Relaxed structures: amorphous La74Ti26 oxide

A learned potential made each cell by melting and quenching, and DFT then relaxed it at 0 K.

A cell of the glass, with its volume free (La28O62Ti10), relaxed in r2SCAN+rVV10:
100
Lattice="11.5561 0 0 0 11.5561 0 0 0 11.5561" pbc="T T T"
O 4.792 7.305 0.03
La 11.2 9.089 0.119
Ti 11.198 5.311 0.505
O 1.142 11.137 0.501
Ti 5.356 1.014 0.704
La 10.669 1.555 0.786
O 9.975 3.996 0.914
O 9.759 10.892 0.865
La 6.867 7.189 1.031
O 7.337 4.873 1.259
O 4.585 10.871 1.348
O 7.066 0.974 1.478
O 3.072 4.677 1.456
La 2.994 7.017 1.565
O 1.169 2.271 1.793
O 0.7 5.981 1.824
La 5.257 4.084 1.906
O 4.265 1.921 1.954
La 2.508 0.28 2.315
O 6.999 9.12 2.29
O 11.101 8.703 2.376
O 5.138 6.583 2.697
O 9.316 2.052 2.921
La 8.88 4.468 3.053
O 2.887 9.279 3.085
La 9.088 9.452 3.128
Ti 7.56 1.318 3.197
La 1.852 3.864 3.516
O 8.974 6.997 3.608
La 5.31 9.817 3.568
O 6.833 2.969 3.776
La 11.454 6.984 3.867
O 11.086 4.552 4.025
O 5.869 0.57 4.091
O 4.369 3.966 4.092
O 8.44 11.496 4.083
O 2.209 6.02 4.325
O 1.15 11.184 4.259
O 3.061 1.763 4.419
Ti 4.887 2.176 4.563
La 10.58 0.926 4.786
Ti 2.173 9.598 4.755
La 4.666 6.132 4.921
O 8.888 4.724 5.392
O 0.832 8.631 5.54
O 6.415 9.104 5.499
O 3.567 8.151 5.561
O 3.334 10.682 5.735
O 0.215 2.756 5.825
O 9.307 9.435 5.753
Ti 10.648 4.363 5.925
La 8.14 7.317 5.96
O 8.913 1.677 6.28
O 5.291 2.284 6.281
O 11.128 6.077 6.27
La 2.072 0.953 6.363
La 7.652 11.169 6.404
La 7.38 3.539 6.628
O 6.404 5.782 6.57
La 1.909 6.814 6.706
O 11.513 0.14 6.915
O 3.736 5.15 7.043
La 4.714 9.411 7.258
La 10.656 9.548 7.734
O 9.851 3.982 7.763
O 5.832 11.38 7.832
O 1.191 4.775 7.964
O 9.196 7.389 8.041
O 2.89 2.213 8.144
Ti 2.796 4.054 8.136
La 10.39 1.7 8.336
O 6.566 8.129 8.343
O 9.042 11.289 8.356
O 0.691 7.78 8.568
O 3.452 7.778 8.58
O 6.549 3.646 8.813
La 5.387 5.947 8.815
La 10.821 5.841 8.902
La 5.078 1.652 9.01
O 3.135 10.36 9.285
Ti 2.057 8.735 9.445
Ti 7.992 7.903 9.48
O 0.672 10.189 9.588
O 3.641 4.435 9.682
O 9.473 9.09 9.963
O 0.663 1.496 10.178
O 7.538 6.234 10.156
Ti 1.732 0.044 10.406
O 9.176 1.838 10.484
La 8.239 11.054 10.613
O 5.912 0.108 10.668
O 0.562 4.564 10.724
La 7.836 3.76 10.81
O 7.056 8.925 10.866
La 4.785 9.583 10.943
O 3.303 0.99 10.972
O 10.378 6.66 11.21
O 2.118 8.36 11.192
O 5.668 2.72 11.377
La 2.401 3.173 11.361

A cell of the glass, with its volume free (La28O62Ti10), relaxed in r2SCAN+rVV10:
100
Lattice="11.5179 0 0 0 11.5179 0 0 0 11.5179" pbc="T T T"
O 11.237 1.636 0.272
O 5.488 3.504 0.373
La 2.915 10.789 0.443
Ti 3.242 7.432 0.468
O 10.123 8.69 0.457
La 6.281 1.222 0.561
O 7.839 4.997 0.58
O 0.657 10.146 0.648
La 9.876 11.172 0.638
La 3.176 3.63 1.036
O 10.849 5.666 1.026
O 3.757 1.421 1.113
La 8.52 7.124 1.234
O 7.659 10.992 1.588
O 8.312 2.411 1.693
O 6.552 8.478 1.659
O 5.048 10.841 1.902
La 0.326 8.15 2.15
O 3.111 7.892 2.22
O 0.935 3.541 2.325
La 6.683 4.076 2.474
Ti 11.314 4.907 2.629
Ti 6.394 9.909 2.738
O 5.897 1.718 2.919
O 2.477 11.267 2.865
Ti 4.199 0.88 2.978
O 4.125 4.767 2.964
O 10.348 11.489 2.986
O 7.002 6.222 3.272
La 0.722 1.367 3.405
O 9.566 7.959 3.359
La 8.278 1.093 3.541
O 0.666 6.159 3.53
O 3.133 2.289 3.606
O 9.747 4.655 3.617
La 4.846 6.943 3.852
O 5.283 9.171 4.073
O 0.681 8.927 4.277
O 7.573 10.527 4.298
Ti 3.072 4.212 4.467
O 4.492 0.103 4.706
O 7.723 3.309 4.696
La 2.747 9.798 4.714
La 10.078 9.852 4.829
O 10.362 2.115 4.868
La 8.577 6.653 4.998
Ti 9.48 3.594 5.187
O 1.55 3.469 5.294
O 3.014 5.898 5.259
O 1.259 0.177 5.564
O 4.302 3.569 5.695
La 0.698 6.927 5.926
La 3.145 1.473 6.003
O 5.876 5.853 5.955
La 6.108 10.38 6.192
O 10.182 5.007 6.301
O 10.174 7.924 6.267
O 7.419 8.292 6.479
O 4.797 8.402 6.599
La 6.479 3.323 6.762
O 1.797 8.832 6.85
O 9.89 10.718 7.049
O 8.917 3.012 7.096
Ti 6.086 7.142 7.143
O 6.343 1.135 7.294
La 0.365 3.396 7.353
La 3.56 4.976 7.578
O 3.67 11.112 7.567
O 7.863 6.013 7.822
La 0.603 10.913 7.843
O 2.502 2.677 7.92
O 1.362 5.544 7.936
Ti 8.978 4.59 8.186
La 9.062 8.453 8.385
La 8.619 0.635 8.486
La 3.439 8.895 8.477
O 4.988 6.719 8.623
O 5.126 3.677 8.682
O 11.298 1.581 8.825
O 7.406 10.12 8.775
La 4.288 1.375 9.069
O 10.436 4.512 9.259
O 7.891 3.778 9.398
O 11.029 7.666 9.494
O 1.584 9.685 9.622
O 10.454 10.335 9.765
O 2.215 0.808 10.252
La 6.171 5.262 10.328
La 0.633 5.789 10.257
Ti 0.808 1.899 10.369
O 7.484 7.486 10.486
O 5.055 11.375 10.523
O 1.473 3.572 10.639
Ti 0.065 9.119 10.571
O 8.403 1.108 10.703
La 6.432 9.437 10.888
O 4.118 8.696 10.998
La 9.3 3.311 11.357
O 3.678 5.774 11.421
O 1.49 7.619 11.492

A cell of the glass, with its volume free (La28O62Ti10), relaxed in r2SCAN+rVV10:
100
Lattice="11.5379 0 0 0 11.5379 0 0 0 11.5379" pbc="T T T"
La 9.676 0.337 0.017
La 1.804 5.755 0.422
O 7.185 7.896 0.38
La 5.497 6.403 0.471
O 0.943 3.477 0.694
O 9.908 8.625 0.778
La 1.55 1.048 0.949
O 4.248 4.086 0.918
O 0.242 10.634 1.049
O 4.902 10.937 1.321
O 10.808 1.807 1.668
O 11.155 5.54 1.707
La 8.972 6.644 1.69
O 1.029 8.159 1.701
La 5.366 1.692 1.937
La 3.216 9.02 1.865
Ti 11.172 3.739 2.046
O 6.965 5.247 2.034
La 7.02 9.769 1.972
O 5.07 7.824 2.309
Ti 10.845 9.449 2.316
O 9.443 10.589 2.562
O 7.405 0.759 2.693
O 3.08 1.658 2.703
O 9.297 3.77 2.728
O 2.629 6.009 2.674
La 3.285 3.967 3.303
O 7.597 7.912 3.38
O 10.261 7.924 3.393
O 0.676 3.78 3.523
Ti 7.539 4.137 3.453
La 9.802 1.416 3.716
La 0.575 6.577 3.73
O 5.607 4.055 3.929
O 0.306 10.016 3.941
O 3.496 9.765 4.215
La 5.899 6.778 4.26
O 5.262 1.138 4.358
Ti 6.944 0.555 4.502
O 7.682 2.544 4.595
O 7.921 5.451 4.606
O 6.822 10.277 4.57
La 3.027 0.628 4.963
O 0.575 0.995 4.961
La 8.81 8.931 5.125
O 9.643 11.259 5.299
O 1.849 7.474 5.493
Ti 11.507 10.819 5.52
O 3.177 3.204 5.604
Ti 2.727 9.024 5.671
O 11.264 5.452 5.796
La 0.697 3.216 5.931
O 10.066 2.583 6.116
La 5.731 2.846 6.195
O 1.78 10.487 6.287
O 6.963 0.73 6.406
O 10.842 8.985 6.399
La 9.061 4.623 6.494
O 6.843 7.808 6.464
O 5.469 5.318 6.737
O 4.013 8.718 6.881
La 5.827 10.25 6.903
O 4.064 0.438 7.148
La 9.005 1.071 7.544
La 0.425 7.038 7.455
O 11.146 11.406 7.572
O 7.617 3.075 7.672
Ti 6.417 6.514 7.74
O 8.613 10.078 7.72
La 3.337 4.508 7.971
O 1.488 2.663 8.071
Ti 10.459 9.779 8.144
O 7.978 5.81 8.342
O 2.422 6.481 8.345
O 10.545 4.849 8.468
La 1.875 0.135 8.618
O 0.813 9.167 8.687
O 9.9 7.798 8.903
O 5.747 9.765 9.146
O 5.08 3.711 9.258
O 5.594 6.914 9.317
La 3.607 8.329 9.26
Ti 9.892 6.093 9.653
O 9.284 2.07 9.901
La 0.186 3.195 9.881
La 7.499 3.591 9.902
La 7.88 8.97 9.969
O 10.088 10.244 9.958
O 2.64 4.215 10.205
O 2.963 10.35 10.33
O 0.486 1.015 10.387
O 11.532 6.355 10.467
La 5.149 11.466 10.588
Ti 4.131 3.227 10.816
O 3.364 1.587 10.928
O 8.813 5.426 10.948
La 0.269 8.844 10.963
O 5.973 2.221 11.249
O 7.496 10.813 11.317
O 3.411 7.476 11.481

A cell of the glass, with its volume free (La28O62Ti10), relaxed in r2SCAN+rVV10:
100
Lattice="11.4694 0 0 0 11.4694 0 0 0 11.4694" pbc="T T T"
O 1.487 0.794 0.081
O 2.432 7.939 0.27
La 7.288 0.199 0.375
O 2.929 2.982 0.532
La 7.889 4.201 0.716
O 5.511 4.992 0.675
La 4.783 7.248 1.14
O 5.711 9.455 1.084
O 0.309 3.115 1.199
O 7.928 6.501 1.343
Ti 1.769 1.873 1.476
O 6.613 2.214 1.516
O 9.541 1.461 1.597
O 8.484 9.565 1.807
O 1.442 6.025 1.912
O 1.685 10.027 1.863
Ti 1.673 8.129 2.016
La 4.657 3.399 2.172
La 10.705 10.729 2.158
O 11.269 8.344 2.404
Ti 6.809 9.418 2.51
O 3.188 1.464 2.706
Ti 10.551 2.759 2.743
O 9.14 3.921 2.691
O 0.491 1.277 2.942
O 3.231 8.175 2.996
O 6.137 7.918 3.314
O 6.376 11.033 3.277
La 3.682 10.602 3.362
La 7.602 1.796 3.637
O 3.031 4.474 3.645
Ti 1.47 5.334 3.589
La 7.752 6.007 3.646
O 0.238 3.958 3.783
O 6.437 3.973 3.764
O 9.151 11.138 4.209
O 9.802 2.154 4.517
O 1.206 6.937 4.527
La 10.473 8.258 4.654
La 1.918 2.266 4.765
O 9.518 5.983 5.139
O 2.659 0.068 5.238
O 8.369 8.484 5.413
O 4.843 10.041 5.4
Ti 10.209 0.422 5.503
O 6.494 6.18 5.58
O 11.348 10.431 5.565
La 4.803 7.717 5.669
O 6.559 1.684 5.784
La 7.178 10.365 5.816
O 3.819 2.876 5.907
La 5.813 4.042 6.057
La 10.306 4.08 6.108
O 1.284 4.785 6.09
O 0.11 1.751 6.313
Ti 1.319 6.694 6.427
La 4.478 0.779 6.704
O 11.308 7.641 6.73
O 2.637 7.995 6.763
O 9.103 0.183 6.921
La 1.652 10.269 7.124
La 8.103 6.898 7.199
O 7.935 4.224 7.402
O 6.251 8.45 7.385
O 4.416 5.731 7.561
O 2.326 1.432 7.814
La 2.765 4.08 7.894
O 6.354 11.303 7.887
O 10.158 5.584 8.131
Ti 0.453 1.83 8.163
La 7.57 1.852 8.236
O 1.314 6.162 8.328
O 10.135 2.718 8.412
O 4.909 2.823 8.586
Ti 11.129 7.216 8.833
O 9.501 8.107 8.825
O 0.171 0.238 8.949
O 0.706 8.841 8.919
La 9.599 10.387 9.04
O 3.22 10.314 9.091
Ti 9.038 4.536 9.238
La 3.091 7.407 9.173
La 5.697 9.662 9.437
O 1.102 3.024 9.495
La 5.627 5.037 9.705
O 7.981 5.963 9.776
O 7.529 3.423 9.985
O 8.669 0.817 10.083
La 3.559 1.487 10.083
O 3.164 5.198 10.062
O 5.11 7.402 10.32
O 7.783 9.659 10.399
O 11.179 6.872 10.61
O 5.366 0.348 10.662
O 9.979 4.19 10.817
La 1.421 9.999 10.829
La 10.598 1.858 10.863
La 1.105 4.944 11.194
O 10.624 10.344 11.312
La 9.022 7.885 11.415
